Relaxed surfaces of Cd3ZnTe4 (I-42m)

Miller indices refer to the conventional cell with roughly a = 6.5 Å, c = 13.0 Å. A slab's termination, or an adsorbate's site, needn't be the most stable one. Unless it was free, the lattice is the bulk crystal's, which may come from another functional.

A (110) slab (9 Cd, 12 Te and 3 Zn atoms), relaxed in r2SCAN+rVV10 with the first 8 atoms held:
24
Lattice="7.8378 0 0 -2.5977 7.3948 0 0 0 25.8206" pbc="T T F"
Cd 0 0 11.722
Te 2.624 1.054 11.722
Zn 2.62 3.697 11.722
Te 5.115 4.57 11.722
Te 1.371 4.583 13.876
Cd 3.919 0 13.987
Cd -1.299 3.697 13.987
Te 6.588 0.885 14.099
Te 2.579 0.801 6.959
Te 5.339 4.696 6.959
Cd 2.99 3.435 7.749
Zn -2.241 7.142 7.766
Cd 3.842 0.044 9.349
Cd 6.472 3.756 9.349
Te 6.545 0.916 9.379
Te 1.316 4.622 9.624
Te 2.466 0.904 16.227
Te 5.204 4.769 16.227
Zn 7.784 0.038 16.336
Cd 2.553 3.745 16.337
Cd -0.915 3.455 17.945
Cd 1.677 7.113 17.945
Te 6.732 0.784 18.61
Te 1.473 4.51 18.815

A (102) slab (15 Cd, 20 Te and 5 Zn atoms), relaxed in r2SCAN+rVV10:
40
Lattice="6.4086 0 0 0 18.107 0 0 0 23.6407" pbc="T T F"
Te 4.841 9.068 6.973
Te 4.817 13.717 7.069
Te 4.743 17.969 7.076
Te 5.005 4.496 7.181
Cd 3.566 6.77 7.849
Cd 3.573 11.371 7.825
Cd 3.563 2.236 7.856
Zn 3.568 15.82 7.881
Cd 6.213 9.055 9.421
Cd 6.237 18.093 9.448
Zn 6.263 4.509 9.474
Cd 6.248 13.58 9.486
Te 1.557 15.845 9.498
Te 1.396 2.342 9.57
Te 1.376 6.693 9.551
Te 1.523 11.301 9.677
Te 4.806 4.527 11.719
Cd 3.102 2.249 11.82
Cd 3.087 6.778 11.786
Te 4.634 9.148 11.797
Zn 3.071 11.302 11.82
Te 4.634 13.457 11.844
Cd 3.087 15.826 11.855
Te 4.806 18.078 11.922
Te 1.523 11.304 13.964
Te 1.396 2.155 14.071
Te 1.557 6.759 14.142
Te 1.376 15.912 14.09
Cd 6.237 4.511 14.193
Cd 6.248 9.025 14.155
Cd 6.213 13.55 14.22
Zn 6.263 18.095 14.166
Cd 3.563 2.261 15.785
Zn 3.568 6.785 15.76
Cd 3.573 11.234 15.816
Cd 3.566 15.835 15.792
Te 5.005 0.002 16.459
Te 4.743 4.636 16.565
Te 4.817 8.888 16.572
Te 4.841 13.536 16.667

A (001) slab (6 Cd, 8 Te and 2 Zn atoms), relaxed in r2SCAN+rVV10:
16
Lattice="6.4086 0 0 0 6.4086 0 0 0 27.1699" pbc="T T F"
Cd 0 3.204 8.678
Te 1.941 1.432 8.77
Te 4.467 4.976 8.77
Cd 0 0 10.359
Zn 3.204 3.204 10.351
Te 4.779 1.734 11.921
Te 1.629 4.674 11.921
Cd 3.204 0 13.47
Cd 0 3.204 13.7
Te 1.575 1.47 15.249
Te 4.834 4.939 15.249
Zn 0 0 16.819
Cd 3.204 3.204 16.811
Te 5.146 1.772 18.4
Te 1.263 4.637 18.4
Cd 3.204 0 18.492

A (103) slab (18 Cd, 24 Te and 6 Zn atoms), relaxed in r2SCAN+rVV10 with the first 18 atoms held:
48
Lattice="11.9821 0 0 3.4276 12.3504 0 0 0 25.0288" pbc="T T F"
Te 11.066 1.835 10.74
Te 12.78 8.01 10.74
Cd 1.699 2.854 11.083
Cd 3.413 9.029 11.083
Te 3.416 0.633 11.427
Te 5.129 6.808 11.427
Cd 5.976 1.667 11.971
Cd 7.69 7.842 11.971
Te 9.521 5.753 12.427
Te 11.235 11.928 12.427
Zn 10.254 0.48 12.858
Zn 11.968 6.655 12.858
Te 1.617 4.621 13.289
Te 3.331 10.796 13.289
Cd 4.263 5.468 13.746
Cd 5.976 11.643 13.746
Te 5.924 3.262 14.289
Te 7.638 9.437 14.289
Te 3.909 0.427 6.955
Te 10.36 5.199 7.7
Te 11.893 11.428 7.708
Cd 6.323 0.825 8.03
Te 2.688 3.966 8.648
Cd 9.317 7.458 8.592
Te 4.315 10.237 8.715
Cd 14.269 12.059 8.933
Cd 12.764 5.874 8.993
Zn 6.413 11.755 9.054
Te 6.781 3.155 9.679
Te 8.339 9.574 9.838
Zn 4.767 4.792 9.85
Cd 9.423 4.042 10.143
Cd 11.102 10.288 10.132
Cd 8.553 4.252 14.661
Cd 10.313 10.478 14.675
Te 12.266 8.372 14.874
Te 10.233 2.018 15.026
Cd 0.997 2.514 15.002
Zn 5.119 1.327 15.815
Zn 6.694 7.541 15.813
Cd 3.071 9.533 15.857
Te 4.246 6.995 16.103
Te 2.653 0.732 16.202
Cd 10.356 7.134 16.195
Cd 12.815 12.346 16.893
Te 8.24 5.823 17.042
Te 10.066 11.993 17.016
Te 14.708 10.938 18.127
